Relaxed surfaces of TlPd3 (I4/mmm)

Miller indices refer to the conventional cell with roughly a = 4.1 Å, c = 15.3 Å. A slab's termination, or an adsorbate's site, needn't be the most stable one. Unless it was free, the lattice is the bulk crystal's, which may come from another functional.

A (114) slab (30 Pd and 10 Tl atoms), relaxed in r2SCAN:
40
Lattice="5.8486 0 0 2.9243 9.693 0 0 0 23.7425" pbc="T T F"
Tl 2.926 4.531 7.071
Tl 5.849 9.375 7.071
Pd 1.455 2.113 7.252
Pd 4.396 2.113 7.252
Pd 5.85 4.555 7.311
Pd 4.398 6.96 7.295
Pd 7.303 6.96 7.295
Pd 2.925 9.417 7.29
Pd 1.474 0.397 9.532
Pd 4.375 0.397 9.533
Pd 2.925 2.83 9.532
Tl 5.849 2.817 9.547
Pd 4.371 5.248 9.567
Pd 7.327 5.248 9.567
Tl 2.925 7.682 9.566
Pd 5.849 7.687 9.555
Tl 2.924 1.091 11.851
Pd 5.849 1.088 11.86
Pd 1.462 3.517 11.871
Pd 4.386 3.517 11.871
Pd 2.924 5.947 11.883
Tl 5.849 5.944 11.891
Pd 4.394 8.364 11.871
Pd 7.303 8.364 11.872
Pd 1.445 1.787 14.175
Pd 4.402 1.787 14.175
Tl 2.924 4.218 14.196
Pd 5.848 4.205 14.21
Pd 4.398 6.638 14.209
Pd 7.299 6.638 14.21
Tl 2.924 9.046 14.177
Pd 5.848 9.041 14.187
Pd 1.47 0.075 16.447
Pd 4.375 0.075 16.447
Pd 2.923 2.48 16.431
Pd 4.377 4.922 16.491
Pd 7.318 4.922 16.491
Pd 2.924 7.311 16.452
Tl 5.847 2.503 16.672
Tl 5.848 7.353 16.672

A (116) slab (72 Pd and 24 Tl atoms), relaxed in r2SCAN:
96
Lattice="5.8486 0 0 0 23.3848 0 0 0 25.9993" pbc="T T F"
Pd 1.445 3.716 7.401
Pd 4.404 3.716 7.401
Tl 0 6.072 7.571
Tl 0 17.705 7.673
Pd 2.924 6.037 7.851
Pd 2.924 17.822 7.894
Pd 1.475 8.36 8.278
Pd 4.374 8.36 8.278
Pd 1.455 20.119 8.276
Pd 4.394 20.119 8.276
Tl 2.924 22.498 8.434
Tl 2.924 10.758 8.507
Pd 0 10.735 8.729
Pd 0 22.483 8.668
Pd 1.437 1.425 9.007
Pd 4.412 1.425 9.007
Pd 1.441 13.074 9.164
Pd 4.407 13.074 9.164
Tl 2.924 15.444 9.377
Pd 0 15.497 9.606
Pd 0 3.8 9.716
Tl 2.924 3.788 9.701
Pd 1.446 6.183 10.184
Pd 4.403 6.183 10.184
Pd 1.45 17.839 10.157
Pd 4.399 17.839 10.157
Tl 0 8.562 10.642
Pd 2.924 8.572 10.624
Pd 2.924 20.235 10.595
Tl 0 20.257 10.628
Pd 1.48 22.633 10.982
Pd 4.369 22.633 10.982
Pd 1.469 10.934 11.052
Pd 4.379 10.934 11.052
Tl 0 1.604 11.464
Pd 2.924 1.617 11.471
Pd 2.924 13.328 11.531
Tl 0 13.32 11.562
Pd 1.483 15.678 12.015
Pd 4.366 15.678 12.015
Pd 1.461 4.009 12.099
Pd 4.388 4.009 12.099
Pd 0 18.057 12.537
Pd 0 6.383 12.59
Tl 2.924 6.385 12.601
Tl 2.924 18.054 12.557
Pd 1.476 8.77 13.014
Pd 4.372 8.77 13.014
Pd 1.476 20.447 12.986
Pd 4.372 20.447 12.986
Tl 2.924 11.163 13.442
Pd 0 22.833 13.409
Tl 2.924 22.832 13.398
Pd 0 11.16 13.462
Pd 1.461 1.822 13.9
Pd 4.388 1.822 13.9
Pd 1.483 13.538 13.984
Pd 4.366 13.538 13.984
Tl 0 15.897 14.438
Tl 0 4.228 14.535
Pd 2.924 4.215 14.529
Pd 2.924 15.889 14.468
Pd 1.469 18.283 14.948
Pd 4.379 18.283 14.948
Pd 1.48 6.584 15.018
Pd 4.369 6.584 15.018
Tl 0 8.959 15.371
Pd 2.924 8.982 15.404
Pd 2.924 20.644 15.376
Tl 0 20.655 15.357
Pd 1.45 11.377 15.842
Pd 4.399 11.377 15.842
Pd 1.446 23.033 15.815
Pd 4.403 23.033 15.815
Pd 0 2.032 16.283
Tl 2.924 2.044 16.298
Pd 0 13.72 16.393
Tl 2.924 13.773 16.622
Pd 1.441 16.143 16.836
Pd 4.407 16.143 16.836
Pd 1.437 4.407 16.992
Pd 4.412 4.407 16.992
Pd 0 6.733 17.331
Pd 0 18.482 17.27
Tl 2.924 18.459 17.492
Tl 2.924 6.719 17.566
Pd 1.455 9.098 17.724
Pd 4.394 9.098 17.724
Pd 1.475 20.857 17.722
Pd 4.374 20.857 17.722
Pd 2.924 11.395 18.105
Pd 2.924 23.18 18.148
Tl 0 11.511 18.326
Tl 0 23.145 18.428
Pd 1.445 2.115 18.598
Pd 4.404 2.115 18.598

A (112) slab (48 Pd and 16 Tl atoms), relaxed in r2SCAN:
64
Lattice="5.8486 0 0 0 16.5288 0 0 0 25.3404" pbc="T T F"
Pd 1.496 0.302 7.412
Pd 4.353 0.302 7.412
Tl 0 14.53 7.783
Tl 0 6.358 7.883
Pd 2.924 6.424 8.042
Pd 2.924 14.598 8.066
Pd 1.494 4.106 8.621
Pd 4.355 4.106 8.621
Pd 1.477 12.314 8.64
Pd 4.371 12.314 8.64
Tl 0 1.826 9.148
Tl 0 10.003 9.11
Pd 2.924 1.798 9.251
Pd 2.924 10.05 9.3
Pd 1.431 7.764 9.938
Pd 4.417 7.764 9.938
Pd 1.435 15.999 10.013
Pd 4.413 15.999 10.013
Pd 0 5.405 10.63
Tl 2.924 5.405 10.643
Pd 0 13.656 10.628
Tl 2.924 13.651 10.669
Pd 1.453 3.073 11.29
Pd 4.395 3.073 11.29
Pd 1.455 11.33 11.309
Pd 4.394 11.33 11.309
Pd 0 0.794 12.013
Tl 2.924 0.792 11.999
Pd 0 9.042 11.976
Tl 2.924 9.046 12.005
Pd 1.464 6.712 12.66
Pd 4.384 6.712 12.66
Pd 1.46 14.977 12.681
Pd 4.389 14.977 12.681
Tl 0 4.369 13.342
Pd 2.924 4.367 13.328
Tl 0 12.643 13.335
Pd 2.924 12.647 13.364
Pd 1.47 10.359 14.032
Pd 4.379 10.359 14.032
Pd 1.471 2.087 14.05
Pd 4.378 2.087 14.05
Tl 0 8.038 14.671
Pd 2.924 8.033 14.713
Tl 0 16.284 14.697
Pd 2.924 16.284 14.711
Pd 1.489 5.69 15.328
Pd 4.36 5.69 15.328
Pd 1.493 13.925 15.403
Pd 4.356 13.925 15.403
Pd 0 11.639 16.041
Pd 0 3.362 16.089
Tl 2.924 3.334 16.192
Tl 2.924 11.686 16.23
Pd 1.431 1.055 16.719
Pd 4.418 1.055 16.719
Pd 1.447 9.375 16.701
Pd 4.401 9.375 16.701
Pd 0 7.091 17.275
Pd 0 15.265 17.299
Tl 2.924 15.331 17.457
Tl 2.924 7.159 17.557
Pd 1.429 4.858 17.929
Pd 4.42 4.858 17.929

A (001) slab (12 Pd and 4 Tl atoms), relaxed in r2SCAN with the first 8 atoms held:
16
Lattice="4.1356 0 0 0 4.1356 0 0 0 27.9391" pbc="T T F"
Pd 2.068 0 11.065
Pd 0 2.068 11.065
Tl 0 0 13.003
Pd 2.068 2.068 13.009
Pd 2.068 0 14.93
Pd 0 2.068 14.93
Pd 0 0 16.85
Tl 2.068 2.068 16.856
Pd 2.068 0 7.238
Pd 0 2.068 7.238
Tl 0 0 9.095
Pd 2.068 2.068 9.139
Pd 2.068 0 18.777
Pd 0 2.068 18.777
Pd 0 0 20.598
Tl 2.068 2.068 20.824
